Relaxed structures: amorphous B50N50 at 2.370 g/cm³

A learned potential made each cell by melting and quenching, and DFT then relaxed it at 0 K.

A cell of the glass, at a fixed density (B50N50), relaxed in r2SCAN+rVV10:
100
Lattice="9.5442 0 0 0 9.5442 0 0 0 9.5442" pbc="T T T"
N 7.95 7.741 0.196
B 4.081 6.971 0.3
B 2.72 2.996 0.527
N 8.045 3.338 0.492
N 3.328 4.286 0.491
B 6.538 7.69 0.451
B 4.585 8.985 0.637
N 3.366 8.311 0.722
B 8.984 4.402 0.81
B 1.922 8.459 0.777
N 1.562 0.368 0.912
N 0.905 7.391 0.85
N 6.753 1.235 1.195
B 8.969 7.492 1.151
B 7.683 2.335 1.469
N 4.429 6.242 1.583
N 5.803 8.42 1.627
B 3.649 5.047 1.666
N 2.439 2.43 1.805
B 6.795 0.005 1.981
B 2.236 1.001 2.005
N 9.254 4.589 2.28
B 5.257 6.984 2.419
N 8.62 7.041 2.505
N 8.325 2.362 2.772
B 2.517 3.313 2.885
N 3.097 4.595 2.876
B 9.341 5.869 2.952
N 7.868 9.428 2.959
N 2.902 0.457 3.239
B 9.062 3.508 3.218
B 8.663 8.253 3.291
B 8.519 1.099 3.414
N 5.705 6.658 3.75
B 3.357 8.73 3.849
N 2.602 7.492 4.041
B 3.311 1.594 4.084
B 3.865 4.713 4.073
B 1.16 7.27 4.079
N 0.276 8.373 4.134
N 2.355 2.703 4.178
N 5.232 4.186 4.174
N 0.544 5.927 4.206
B 6.055 5.357 4.403
N 9.397 1.119 4.561
B 5.712 7.801 4.649
N 4.683 8.822 4.573
N 4.557 1.753 4.789
N 9.487 3.543 4.765
B 0.608 9.511 4.91
B 5.347 2.996 5.01
B 1.424 2.945 5.148
N 3.321 5.293 5.241
B 2.805 6.588 5.179
B 5.021 0.496 5.282
B 0.225 4.988 5.255
B 8.894 2.137 5.474
N 7.043 5.338 5.473
N 6.795 7.91 5.589
N 1.598 0.051 5.978
N 6.281 3.024 6.066
B 7.18 6.612 6.15
B 7.098 4.164 6.377
N 1.575 2.529 6.528
N 2.243 7.108 6.466
N 5.77 0.474 6.607
N 8.188 1.63 6.584
B 3.878 5.107 6.594
N 0.329 5.339 6.644
B 2.444 8.601 6.601
B 6.879 8.944 6.583
B 1.282 1.16 6.876
B 6.662 1.858 6.937
N 4.753 6.226 7.001
B 0.908 6.618 7.003
N 3.626 8.665 7.386
B 8.745 0.59 7.497
N 3.235 4.232 7.546
B 3.546 7.072 7.55
B 2.353 3.068 7.629
N 7.917 4.072 7.604
N 7.292 6.626 7.579
N 7.932 8.99 7.553
B 9.076 4.869 7.832
B 4.724 9.542 7.757
B 5.879 6.55 7.936
N 0.293 7.346 8.033
N 0.542 0.808 8.078
B 8.285 7.658 8.214
N 6.573 2.166 8.416
B 7.5 3.211 8.691
B 3.277 4.969 8.801
N 3.158 6.387 8.828
N 2.242 2.334 8.902
N 5.057 0.335 9.114
B 1.377 1.147 9.195
N 0.028 5.164 9.234
B 0.658 6.532 9.231
N 5.525 7.147 9.178
B 6.129 1.269 9.412

A cell of the glass, at a fixed density (B50N50), relaxed in r2SCAN+rVV10:
100
Lattice="9.5442 0 0 0 9.5442 0 0 0 9.5442" pbc="T T T"
N 5.015 6.845 0.08
B 3.29 2.368 0.241
B 9.055 1.098 0.448
N 1.567 5.894 0.381
N 5.538 9.168 0.591
N 3.302 0.965 0.743
B 9.315 8.225 0.733
B 4.726 0.791 0.792
B 8.335 5.926 0.776
B 8.322 3.464 0.856
N 2.909 3.597 0.973
B 2.755 9.284 1.032
B 2.488 6.638 1.229
N 9.045 2.339 1.282
N 9.205 9.48 1.338
N 2.589 8.049 1.352
N 5.613 1.664 1.511
N 8.58 4.72 1.545
B 4.79 6.611 1.513
N 8.818 7.113 1.475
B 6.184 0.301 1.682
B 3.851 4.417 1.724
N 3.578 5.849 1.77
N 5.166 4.106 2.327
B 0.313 2.374 2.463
B 5.694 2.734 2.468
N 5.813 6.639 2.537
B 0.286 9.539 2.595
B 0.018 4.756 2.66
B 0.014 7.159 2.754
N 6.472 9.294 2.946
N 0.85 1.203 3.067
B 5.872 5.218 3.06
N 0.628 3.578 3.165
N 0.497 5.953 3.325
B 6.327 7.837 3.267
N 0.541 8.357 3.363
N 6.419 2.371 3.66
B 6.446 0.87 3.944
B 1.854 1.211 4.08
B 1.721 3.58 4.113
B 1.669 5.991 4.189
B 1.748 8.387 4.174
N 6.561 4.914 4.326
N 2.461 0.023 4.541
N 2.334 2.417 4.644
B 6.811 3.398 4.638
N 2.313 4.793 4.591
N 2.303 7.176 4.706
N 6.479 7.532 4.667
B 6.607 6.183 5.146
N 6.216 0.479 5.274
B 5.751 8.624 5.373
B 3.518 7.236 5.484
B 3.508 0.055 5.557
B 3.285 4.741 5.615
N 4.333 8.391 5.687
B 3.219 2.39 5.786
N 7.47 2.789 5.802
B 6.83 1.368 6.286
N 3.821 6.003 6.33
N 3.754 1.204 6.372
B 8.705 3.245 6.37
N 3.678 3.637 6.357
N 9.317 4.607 6.561
N 6.487 6.126 6.592
B 9.033 8.494 6.642
B 9.494 6.044 6.658
N 8.111 0.164 6.806
B 9.395 0.854 6.801
N 8.654 7.151 6.779
N 0.759 9.225 6.822
N 0.069 2.246 6.918
B 5.293 5.637 6.976
B 2.75 5.788 7.405
B 4.631 1.627 7.527
N 1.307 6.067 7.462
N 6.048 1.659 7.571
B 0.748 4.574 7.597
B 7.406 6.837 7.686
B 4.072 3.799 7.85
B 0.786 2.331 8.196
N 5.454 4.738 8.181
B 7.492 9.438 8.164
N 6.846 8.148 8.309
B 0.852 9.305 8.297
N 3.94 2.513 8.525
N 3.284 5.031 8.507
N 1.168 3.702 8.585
B 6.98 2.057 8.738
B 6.902 4.626 8.769
N 0.8 1.064 8.934
N 7.676 5.834 8.944
B 1.071 6.731 8.891
B 4.599 5.647 8.969
N 0.52 8.051 9.035
N 7.767 0.958 9.121
N 7.324 3.378 9.288
B 5.835 8.026 9.314
B 2.136 4.486 9.532

A cell of the glass, at a fixed density (B50N50), relaxed in r2SCAN+rVV10:
100
Lattice="9.5442 0 0 0 9.5442 0 0 0 9.5442" pbc="T T T"
B 2.297 1.263 0.035
B 6.538 0.835 0.225
N 3.158 0.184 0.364
N 6.53 8.921 0.364
B 6.072 3.179 0.561
B 9.103 6.162 0.65
N 3.452 5.452 0.915
N 5.919 1.828 1.09
B 0.603 3.029 1.055
N 0.976 6.403 1.131
N 0.147 8.776 1.091
N 1.711 2.015 1.167
N 5.835 4.386 1.34
N 8.195 5.244 1.277
B 2.068 5.415 1.279
B 1.245 7.825 1.348
B 6.735 5.482 1.371
B 4.381 4.389 1.466
B 6.788 8.109 1.516
B 2.488 2.991 1.816
N 6.154 6.77 1.755
B 3.19 9.377 1.808
B 4.688 1.806 1.897
N 3.904 3.066 1.864
N 1.654 4.216 2.002
N 8.976 2.855 2.067
N 2.403 8.229 2.168
B 8.75 4.278 2.281
B 8.961 9.184 2.304
N 4.141 0.602 2.602
N 7.669 8.559 2.617
B 5.296 6.866 2.915
B 1.191 5.206 3.104
N 9.505 0.583 3.284
B 9.256 2.012 3.298
N 9.372 4.911 3.461
B 2.101 7.628 3.459
N 4.762 5.637 3.613
N 2.207 6.153 3.627
N 5.406 8.191 3.563
B 4.946 9.532 3.669
B 6.905 8.11 3.807
B 5.731 4.645 4.147
B 3.386 5.427 4.06
N 5.243 3.255 4.44
N 1.551 8.466 4.476
B 0.555 9.505 4.459
B 9.512 4.091 4.649
N 9.324 2.65 4.653
N 7.019 4.9 4.834
N 5.344 0.765 4.938
N 3.073 4.317 4.968
N 7.317 7.471 5.027
B 3.953 3.212 5.128
B 5.897 2.112 5.186
B 7.664 6.101 5.405
B 4.06 0.796 5.672
N 0.66 4.757 5.742
N 0.181 0.414 5.784
B 2.112 8.5 5.823
B 9.37 1.8 5.89
B 6.482 4.07 5.957
B 2.019 4.352 5.954
N 3.383 9.11 6.033
N 3.568 2.104 6.053
N 4.978 7.248 6.189
B 6.402 7.651 6.194
N 6.62 2.639 6.318
N 5.625 4.819 6.772
B 0.165 5.562 6.784
N 8.366 6.045 6.758
B 4.347 8.379 6.818
N 1.309 8.051 6.946
B 5.043 6.097 7.028
B 0.368 9.117 7.017
B 2.702 2.398 7.205
N 9.14 2.208 7.286
N 2.239 3.769 7.264
N 6.929 7.876 7.53
B 6.617 2.442 7.777
B 8.008 6.965 7.825
N 1.141 5.805 7.908
B 8.461 1.075 8.029
B 1.773 7.08 7.958
N 4.757 8.864 8.119
N 1.979 1.616 8.202
B 0.738 2.471 8.161
B 5.473 4.585 8.158
N 9.169 9.402 8.233
B 1.39 4.419 8.312
N 4.763 5.831 8.449
N 7.127 1.298 8.49
B 6.091 8.518 8.535
N 6.08 3.429 8.695
N 2.886 7.408 8.835
B 3.569 8.73 8.959
N 8.644 7.089 9.141
N 0.604 3.567 9.167
B 3.736 6.258 9.299
B 9.072 8.446 9.347

A cell of the glass, at a fixed density (B50N50), relaxed in r2SCAN+rVV10:
100
Lattice="9.5442 0 0 0 9.5442 0 0 0 9.5442" pbc="T T T"
N 2.265 3.103 0.082
N 9.496 7.276 0.127
B 5.425 7.769 0.078
B 8.701 3.647 0.189
B 4.051 0.49 0.308
N 0.149 4.738 0.31
B 3.94 5.496 0.56
B 3.706 2.942 0.704
N 4.556 8.705 0.795
B 1.443 9.448 0.755
N 6.597 0.998 0.9
N 4.481 4.153 0.922
B 1.584 4.503 0.92
N 2.53 5.742 0.886
N 4.077 1.634 1.173
B 1.595 2.407 1.31
B 0.082 8.051 1.324
N 8.274 3.033 1.41
N 1.029 1.114 1.498
B 7.105 2.187 1.469
N 1.603 8.235 1.672
B 5.68 3.952 1.76
B 2.163 6.799 1.775
B 5.356 1.353 1.932
N 6.751 4.923 2.061
B 5.107 8.506 2.127
N 1.701 3.531 2.23
N 8.892 8.947 2.219
N 5.998 2.662 2.341
B 7.951 4.097 2.413
B 9.486 0.789 2.488
B 6.73 6.278 2.474
N 5.503 7.153 2.661
N 5.228 0.153 2.89
N 7.989 6.718 3.143
B 1.895 8.259 3.171
B 2.687 3.507 3.28
N 2.036 6.801 3.266
B 8.343 8.153 3.299
N 9.116 1.551 3.713
N 8.678 4.288 3.677
B 2.659 0.991 3.83
N 3.308 4.715 3.829
N 3.194 2.26 3.905
N 2.191 9.337 3.955
B 8.573 5.75 4.113
B 5.391 7.094 4.117
B 9.288 3.011 4.22
B 2.347 5.741 4.171
B 5.243 0.022 4.281
B 4.547 4.695 4.617
N 8.431 8.74 4.59
B 4.406 2.32 4.748
B 8.834 0.577 4.808
N 5.377 5.845 4.862
N 5.423 8.272 4.913
N 5.092 1.154 5.126
N 4.899 3.516 5.328
N 8.898 6.417 5.417
N 0.494 3.057 5.504
N 1.677 5.511 5.534
B 8.413 7.807 5.702
B 1.342 4.06 5.987
N 9.043 0.891 6.195
B 6.013 5.821 6.165
B 0.582 6.401 6.158
B 5.96 3.443 6.322
B 5.574 8.238 6.319
B 0.506 1.879 6.44
B 5.651 1.097 6.451
N 6.545 4.658 6.765
B 2.609 5.31 6.839
N 6.318 2.232 6.998
N 8.079 8.243 7.024
N 2.823 8.905 6.969
N 5.896 6.989 7.073
B 2.507 7.56 7.069
N 5.4 9.391 7.129
B 8.354 0.102 7.245
N 2.116 4.039 7.212
N 3.441 6.379 7.162
N 1.065 7.183 7.271
N 1.468 1.739 7.509
B 4.022 9.495 7.513
B 7.466 4.702 7.898
B 4.693 6.511 7.911
B 2.113 0.413 7.982
B 7.374 2.177 8.028
B 7.274 7.352 8.027
B 2.013 2.905 8.134
N 7.853 0.811 8.381
N 7.907 5.956 8.419
N 3.537 0.775 8.542
N 7.932 3.439 8.484
B 0.714 7.849 8.569
N 1.321 9.112 8.936
N 6.713 8.199 9.198
B 9.022 5.938 9.341
N 4.834 6.413 9.307
B 7.049 0.114 9.387

A cell of the glass, at a fixed density (B50N50), relaxed in r2SCAN+rVV10:
100
Lattice="9.5442 0 0 0 9.5442 0 0 0 9.5442" pbc="T T T"
B 0.286 9.001 0.026
B 7.276 5.269 0.16
B 7.798 7.761 0.252
B 7.724 0.818 0.422
N 7.412 3.778 0.378
B 3.75 8.341 0.378
N 1.302 0.367 0.455
B 3.138 6.48 0.513
N 8.437 9.072 0.549
N 0.474 2.666 0.657
N 8.163 6.373 0.695
B 6.532 2.978 1.174
B 0.714 1.399 1.267
N 2.874 7.772 1.339
N 3.28 5.143 1.367
B 9.477 6.223 1.395
N 6.914 1.53 1.468
N 0.651 5.002 1.454
B 0.052 3.682 1.575
B 4.702 4.976 1.766
B 2.059 4.702 1.944
N 5.45 3.608 1.961
N 5.387 6.138 2.122
N 0.511 7.32 2.158
B 1.843 7.939 2.228
N 0.493 1.22 2.638
B 6.635 1.163 2.832
N 8.826 3.312 2.763
B 6.432 6.103 2.935
B 6.304 3.651 3.119
N 1.94 3.879 3.171
B 0.291 8.151 3.297
B 1.547 0.643 3.432
B 9.154 2.052 3.366
B 8.533 4.485 3.536
N 1.664 8.752 3.476
N 6.434 9.419 3.46
N 7.065 4.817 3.572
B 7.333 8.339 3.823
N 6.405 2.391 3.891
B 2.724 2.947 3.931
N 6.678 7.045 4.087
N 8.725 8.56 4.085
N 2.278 1.598 4.245
B 1.44 4.81 4.182
N 9.532 5.176 4.284
B 5.255 9.402 4.31
B 4.955 2.38 4.382
N 3.996 3.451 4.542
N 4.557 1.068 4.599
N 8.64 1.492 4.623
B 5.317 7.04 4.737
B 3.915 4.88 4.945
B 6.642 5.558 4.922
B 9.112 0.096 5.021
N 4.772 8.267 5.026
B 3.214 0.92 5.101
B 7.358 1.944 5.074
N 2.462 5.341 5.083
N 5.11 5.68 5.148
B 9.039 5.502 5.611
N 7.634 5.373 5.958
B 1.795 6.123 6.115
N 0.473 9.238 6.115
N 3.024 0.03 6.165
B 1.866 8.738 6.188
B 4.323 8.832 6.297
N 6.889 1.795 6.386
N 0.482 5.589 6.62
N 2.14 7.385 6.669
B 7.396 4.443 7.001
B 5.83 2.517 7.12
N 6.048 3.899 7.249
N 7.851 9.163 7.154
B 9.286 8.78 7.265
N 5.245 9.077 7.331
B 7.644 1.043 7.399
B 0.253 4.571 7.615
N 8.507 3.94 7.75
B 6.605 8.643 7.75
N 4.781 1.914 7.919
B 1.597 7.276 8.062
B 4.613 0.51 8.239
B 5.262 4.646 8.193
N 1.382 4.091 8.303
N 3.857 4.266 8.301
B 3.763 2.816 8.416
N 0.488 8.175 8.386
B 2.559 4.939 8.454
N 7.872 1.621 8.707
B 8.028 3.075 8.833
N 2.184 6.265 8.869
N 6.66 7.893 8.938
N 6.082 5.551 8.974
N 2.635 2.227 9.08
B 5.617 6.899 9.106
B 1.437 2.986 9.161
N 3.759 0.1 9.323
N 4.331 7.173 9.386
B 2.568 0.863 9.467
